Relaxed point defects in ZrSi2O6 (C2/c)

Each is one defect in a periodic cell, named by the atoms that it adds and removes. Nearby atoms may have rearranged, and its site needn't be the most stable one. Unless it was free, the lattice is the bulk crystal's, which may come from another functional.

One interstitial O atom (O49Si16Zr8, charge -2), loosely relaxed in r2SCAN:
73
Lattice="-9.9006 0 0.0098 -1.7624 9.2017 5.076 1.7624 9.2017 -5.076" pbc="T T T"
O -7.204 8.62 -4.388
Si -1.652 8.418 -3.86
Si -5.614 8.589 -3.897
Zr 1.297 10.248 -3.845
O -5.079 7.076 -3.661
O -0.174 11.568 -3.637
O -0.108 8.587 -3.27
O -2.59 9.216 -2.797
O -5.567 9.296 -2.425
O -0.663 4.621 -2.31
O -0.614 13.799 -2.294
O -3.14 5.233 -1.796
O -8.051 9.772 -1.848
O -3.1 14.407 -1.84
O -8.037 6.793 -1.483
O -3.017 11.451 -1.481
Si -7.496 5.276 -1.328
Zr 0.426 8.142 -1.259
Si -2.508 9.923 -1.341
Si -6.507 9.959 -1.283
Zr -4.494 12.749 -1.264
Si -7.435 14.545 -1.259
Zr -4.515 3.518 -1.248
Si -1.602 5.368 -1.224
Si -1.568 14.57 -1.222
O -1.089 6.883 -1.059
O -6.022 11.488 -1.09
O -1.062 16.09 -1.12
O -0.984 9.751 -0.776
O -5.84 14.453 -0.78
O -5.924 2.321 -0.714
O -5.948 5.217 -0.73
O -3.483 9.194 -0.262
O -8.419 4.583 -0.171
O -6.543 0.092 0.023
O -8.204 13.976 0.013
O -1.515 4.645 0.224
O -6.434 9.229 0.16
O -9.436 11.968 0.179
O -1.589 13.899 0.241
O -3.976 4.055 0.749
O -8.904 8.671 0.699
O -4.029 13.207 0.732
O -3.913 6.96 1.033
O -8.868 2.333 1.092
O -3.934 16.101 1.115
Zr -5.412 5.693 1.247
Si -3.38 8.479 1.188
Zr -10.234 10.476 1.202
Si -8.436 12.809 1.246
Si -8.352 3.85 1.266
Si -2.443 3.893 1.329
Si -7.37 8.53 1.308
Si -2.482 13.086 1.324
Zr -5.515 14.854 1.274
O -6.88 6.993 1.428
O -2.017 11.565 1.502
O -1.852 8.6 1.746
O -6.806 4.017 1.825
O -6.804 13.152 1.86
O -8.476 11.241 2.109
O -4.34 9.205 2.286
O -9.287 4.543 2.401
O -9.326 13.694 2.353
O -7.294 9.187 2.773
O -9.925 9.803 3.244
O -9.723 6.843 3.533
Si -8.324 10.186 3.628
O -4.789 11.422 3.621
Zr -11.175 8.164 3.72
Si -4.29 9.899 3.744
O -2.751 9.786 4.329
O -5.2 9.111 4.833

One interstitial O atom (O49Si16Zr8, charge +2), loosely relaxed in r2SCAN:
73
Lattice="-9.9006 0 0.0098 -1.7624 9.2017 5.076 1.7624 9.2017 -5.076" pbc="T T T"
O -4.638 9.325 -4.833
O -7.182 8.834 -4.337
O -5.274 7.035 -3.806
Si -1.643 8.465 -3.834
Si -5.668 8.741 -3.773
Zr 1.235 10.374 -3.691
O -0.295 11.572 -3.512
O -0.095 8.599 -3.264
O -2.594 9.155 -2.723
O -0.604 13.913 -2.352
O -0.596 4.579 -2.34
O -5.53 9.206 -2.266
O -3.075 5.163 -1.822
O -8.043 9.799 -1.774
O -3.114 14.407 -1.812
O -7.932 6.821 -1.589
O -2.941 11.44 -1.491
Si -7.45 5.297 -1.378
Zr -9.434 8.059 -1.276
Si -2.478 9.905 -1.301
Zr -4.443 12.679 -1.348
Zr -4.541 3.535 -1.238
Si -1.526 5.291 -1.216
Si -6.51 9.955 -1.173
Si -7.436 14.245 -1.233
Si -1.575 14.567 -1.233
O -6.062 2.289 -1.13
O -1.038 6.814 -1.056
O -5.987 11.472 -1.071
O -1.084 16.099 -1.029
O -8.017 15.839 -0.859
O -5.918 5.204 -0.757
O -0.935 9.743 -0.732
O -5.909 14.281 -0.68
O -8.407 4.606 -0.263
O -8.365 13.309 -0.325
O -3.434 9.235 -0.178
O -1.492 4.534 0.204
O -6.438 9.214 0.249
O -1.466 13.816 0.191
O -8.146 15.614 0.622
O -4.011 4.038 0.732
O -8.929 8.539 0.723
O -3.92 13.175 0.708
O -3.9 6.955 1.064
O -3.951 16.147 1.073
O -8.95 2.455 1.172
Si -8.363 3.952 1.203
Si -3.413 8.473 1.237
O -8.736 11.343 1.248
Si -2.477 3.908 1.328
Zr -5.403 5.697 1.25
Si -7.389 8.458 1.323
Zr -10.324 10.184 1.264
Si -8.299 12.884 1.254
Si -2.355 13.047 1.303
Zr -5.224 14.686 1.254
O -1.86 11.529 1.443
O -6.906 6.933 1.466
O -6.821 4.019 1.799
O -6.773 13.222 1.81
O -1.869 8.59 1.865
O -9.273 4.826 2.271
O -9.258 13.723 2.269
O -4.338 9.198 2.355
O -7.322 9.159 2.778
O -9.813 9.667 3.285
O -4.809 11.468 3.62
Si -4.341 9.947 3.777
Si -8.268 9.953 3.817
Zr -1.509 8.307 3.883
O -2.785 9.843 4.394
O -5.247 9.197 4.884

One interstitial O atom (O49Si16Zr8, charge -1, atomic moments summing to 0.9 μB), loosely relaxed in r2SCAN:
73
Lattice="-9.9006 0 0.0098 -1.7624 9.2017 5.076 1.7624 9.2017 -5.076" pbc="T T T"
O -4.719 9.225 -4.851
O -7.196 8.631 -4.35
Si -5.658 8.501 -3.755
Si -1.649 8.471 -3.832
Zr 1.291 10.271 -3.791
O -5.14 6.991 -3.58
O -0.218 11.537 -3.634
O -0.106 8.604 -3.241
O -2.589 9.235 -2.75
O -0.644 4.629 -2.329
O -5.596 9.237 -2.317
O -0.641 13.777 -2.332
O -3.105 14.42 -1.851
O -3.127 5.209 -1.81
O -8.071 9.788 -1.787
O -8.033 6.772 -1.528
Si -7.498 5.254 -1.358
O -3.009 11.471 -1.448
Zr -4.538 3.528 -1.328
Si -2.513 9.941 -1.298
Zr -4.504 12.752 -1.269
Si -7.399 14.638 -1.308
Si -1.591 5.342 -1.226
Zr 0.425 8.105 -1.247
Si -6.53 9.964 -1.206
Si -1.568 14.553 -1.247
O -6.027 11.491 -1.064
O -1.015 16.063 -1.127
O -5.975 2.234 -0.995
O -1.096 6.863 -1.045
O -5.954 5.183 -0.751
O -5.836 14.481 -0.775
O -0.985 9.753 -0.724
O -8.42 4.558 -0.21
O -3.484 9.218 -0.215
O -8.262 14.016 -0.113
O -1.516 4.597 0.208
O -6.45 9.226 0.229
O -9.594 12.066 0.169
O -1.577 13.877 0.217
O -4.003 4.022 0.696
O -8.933 8.614 0.727
O -4.019 13.214 0.728
O -8.89 2.366 1.146
O -3.89 6.961 1.055
Si -8.411 12.936 1.134
O -3.928 16.157 1.105
Zr -5.395 5.687 1.226
Si -3.379 8.487 1.224
Zr -10.261 10.428 1.222
Si -8.354 3.883 1.252
Si -2.474 3.862 1.296
Si -7.398 8.485 1.325
Si -2.473 13.081 1.315
Zr -5.456 14.88 1.272
O -6.889 6.955 1.422
O -8.301 11.26 1.495
O -2.001 11.555 1.509
O -6.802 4.011 1.81
O -1.84 8.648 1.788
O -6.813 13.259 1.808
O -9.264 4.666 2.345
O -4.332 9.188 2.34
O -9.319 13.637 2.332
O -7.334 9.116 2.811
O -9.82 9.85 3.26
O -9.66 6.956 3.559
O -4.787 11.452 3.595
Zr -11.202 8.18 3.762
Si -8.28 9.939 3.849
Si -4.277 9.937 3.77
O -2.735 9.808 4.358
O -5.208 9.194 4.875

One interstitial O atom (O49Si16Zr8, charge +1, atomic moments summing to 0.9 μB), loosely relaxed in r2SCAN:
73
Lattice="-9.9006 0 0.0098 -1.7624 9.2017 5.076 1.7624 9.2017 -5.076" pbc="T T T"
O -4.598 9.278 -4.819
O -7.06 8.761 -4.311
Si -1.622 8.476 -3.827
Zr -8.564 10.283 -3.754
Si -5.54 8.558 -3.708
O -5.077 7.019 -3.583
O -0.217 11.498 -3.639
O -0.076 8.606 -3.238
O -2.57 9.183 -2.721
O -0.606 13.719 -2.351
O -0.618 4.571 -2.336
O -5.512 9.267 -2.259
O -3.092 5.207 -1.823
O -8.054 9.778 -1.779
O -3.136 14.286 -1.812
O -7.935 6.881 -1.463
O -3.068 11.416 -1.411
Zr -4.482 3.543 -1.3
Si -7.445 5.354 -1.316
Si -2.528 9.9 -1.276
Si -7.465 14.541 -1.293
Si -1.55 5.32 -1.237
Zr -9.454 8.112 -1.237
Si -6.524 9.929 -1.176
Zr -4.586 12.681 -1.242
Si -1.635 14.209 -1.249
O -5.99 2.29 -1.111
O -1.043 6.837 -1.067
O -1.117 15.877 -1.083
O -6.107 11.475 -1
O -5.9 5.208 -0.727
O -0.971 9.802 -0.709
O -5.924 14.413 -0.713
O -8.389 4.625 -0.216
O -3.429 9.117 -0.178
O -8.418 13.779 -0.224
O -1.493 4.573 0.195
O -6.443 9.186 0.249
O -1.5 13.612 0.21
O -0.69 16.156 0.183
O -3.992 3.996 0.707
O -4.012 13.177 0.738
O -8.936 8.602 0.763
O -8.885 2.4 1.098
O -8.851 11.558 1.103
O -3.854 16.146 1.059
Si -8.357 3.913 1.229
O -3.868 6.902 1.2
Si -8.337 13.082 1.233
Si -2.449 3.817 1.251
Zr -5.409 5.649 1.259
Si -3.369 8.434 1.28
Si -7.389 8.451 1.339
Zr -10.332 10.28 1.257
Zr -5.381 14.913 1.27
Si -2.497 12.972 1.351
O -6.892 6.924 1.488
O -2.003 11.453 1.532
O -6.818 4 1.832
O -6.793 13.239 1.801
O -1.823 8.585 1.873
O -9.288 4.681 2.316
O -9.275 13.839 2.317
O -4.31 9.192 2.362
O -7.311 9.176 2.779
O -9.768 9.797 3.299
O -4.739 11.467 3.621
O -9.768 6.861 3.69
Si -4.256 9.942 3.789
Zr -11.096 8.278 3.859
Si -8.206 9.958 3.875
O -2.715 9.752 4.382
O -5.199 9.21 4.888

One interstitial O atom (O97Si32Zr16), loosely relaxed in r2SCAN:
145
Lattice="11.663 0 -5.0858 8.1382 -9.2017 5.0661 -8.1382 -9.2017 -5.0661" pbc="T T T"
O 4.601 -9.652 -9.4
Zr 3.096 -8.126 -8.878
O 1.649 -9.731 -8.283
O -0.834 -9.199 -7.809
O 6.16 -9.163 -7.36
O 8.568 -13.206 -6.916
O 3.628 -8.625 -6.887
O 8.534 -4.103 -6.945
O 3.708 -11.542 -6.531
O 8.63 -6.962 -6.547
Zr 7.157 -14.873 -6.367
Si 4.204 -13.068 -6.403
Si -0.747 -8.468 -6.373
Si 9.152 -8.479 -6.382
Zr 7.112 -5.702 -6.363
Zr 2.205 -10.275 -6.338
Si 5.157 -8.473 -6.287
O 0.712 -11.557 -6.156
O 5.61 -6.935 -6.124
O 5.746 -13.205 -5.819
O 0.794 -8.611 -5.792
O 5.753 -4.003 -5.811
O 3.264 -13.82 -5.312
O -1.686 -9.195 -5.27
O 8.218 -9.206 -5.275
O 3.273 -4.606 -5.301
O 11.104 -2.186 -4.982
O 10.173 -13.797 -4.896
O 5.222 -9.205 -4.851
O 10.159 -4.715 -4.93
O -4.596 -9.154 -4.838
O 7.686 -14.387 -4.379
O 12.634 -9.79 -4.361
O 7.669 -5.205 -4.378
O 2.732 -9.794 -4.347
O 12.702 -16.024 -4.01
O -2.107 -11.461 -4.004
O 7.778 -11.459 -4.006
O 2.832 -6.861 -4.014
O 12.707 -6.843 -4.013
O 7.783 -2.241 -4.007
Si 3.322 -14.537 -3.867
Si 13.21 -14.509 -3.875
Si 3.338 -5.338 -3.864
Si 13.219 -5.32 -3.878
Si 9.23 -14.528 -3.798
Zr 6.275 -12.725 -3.832
Si -1.618 -9.935 -3.839
Si 4.272 -9.939 -3.76
Si 8.28 -9.938 -3.838
Zr 1.337 -8.132 -3.81
Zr 11.224 -8.13 -3.81
Si -0.671 -5.359 -3.822
Si 9.2 -5.375 -3.784
Zr 6.282 -3.515 -3.82
Si 8.268 -0.711 -3.837
Si -5.549 -9.863 -3.73
O 9.729 -16.047 -3.631
O 4.771 -11.464 -3.613
O -5.087 -11.406 -3.605
O -0.18 -6.877 -3.641
O 9.691 -6.895 -3.598
O 4.785 -2.248 -3.617
O 4.867 -14.396 -3.288
O -0.077 -9.79 -3.255
O 9.822 -9.8 -3.258
O 4.877 -5.195 -3.275
O 2.384 -13.788 -2.773
O 12.281 -13.761 -2.775
O 2.391 -4.608 -2.769
O 12.28 -4.574 -2.786
O -2.562 -9.215 -2.732
O 7.338 -9.214 -2.733
O 9.293 -13.787 -2.364
O -0.596 -4.631 -2.373
O 9.288 -4.598 -2.374
O -0.607 -13.793 -2.347
O 4.334 -9.212 -2.32
O 14.235 -9.207 -2.336
O 6.805 -13.209 -1.842
O 1.852 -8.602 -1.815
O 11.751 -8.606 -1.823
O 6.81 -4.015 -1.837
O 6.896 -16.143 -1.471
O 1.947 -11.535 -1.483
O 11.849 -11.533 -1.461
O 6.892 -6.96 -1.459
O 16.797 -6.938 -1.485
O 1.962 -2.35 -1.503
Zr 5.397 -14.873 -1.307
Si 2.442 -13.06 -1.335
Si 8.349 -13.067 -1.264
Si 12.348 -13.057 -1.326
Zr 0.445 -10.272 -1.266
Zr 10.345 -10.272 -1.265
Si 7.394 -8.483 -1.295
Si 17.303 -8.459 -1.314
Zr 5.398 -5.679 -1.282
Si -1.61 -4.035 -1.283
Si 2.454 -3.872 -1.333
Si 8.352 -3.878 -1.256
Si 3.417 -17.66 -1.222
Si -1.553 -13.066 -1.248
Si 3.393 -8.469 -1.228
Si 13.293 -8.466 -1.241
O -1.279 -2.394 -1.187
Zr 0.49 -1.066 -1.209
O 3.893 -16.126 -1.1
O -1.053 -11.543 -1.086
O 8.844 -11.546 -1.086
O 3.897 -6.946 -1.081
O 13.795 -6.942 -1.099
O 3.986 -13.199 -0.75
O -0.966 -8.601 -0.717
O 8.936 -8.615 -0.708
O 3.992 -4.006 -0.738
O 1.5 -13.785 -0.231
O 6.456 -9.22 -0.195
O 16.357 -9.184 -0.21
O 1.509 -4.617 -0.243
O 8.416 -13.818 0.165
O 3.453 -9.194 0.213
O 13.355 -9.189 0.2
O 8.414 -4.62 0.176
O 5.923 -14.398 0.683
O 10.873 -9.791 0.724
O 5.926 -5.19 0.703
O 6.011 -11.468 1.109
O 10.953 -6.859 1.068
Zr 4.495 -12.737 1.232
Si 6.518 -9.94 1.25
Zr 4.515 -3.512 1.249
Si 2.511 -9.931 1.31
Si 12.417 -9.926 1.301
Zr 9.458 -8.139 1.289
Si 7.467 -5.334 1.286
O 3.013 -11.456 1.455
O 7.963 -6.858 1.459
O 3.09 -14.397 1.797
O 8.053 -9.806 1.842
O 3.097 -5.18 1.796
O 5.569 -9.2 2.338
O 12.485 -9.196 2.738
O 10.006 -8.619 3.285
O 7.179 -8.6 4.35
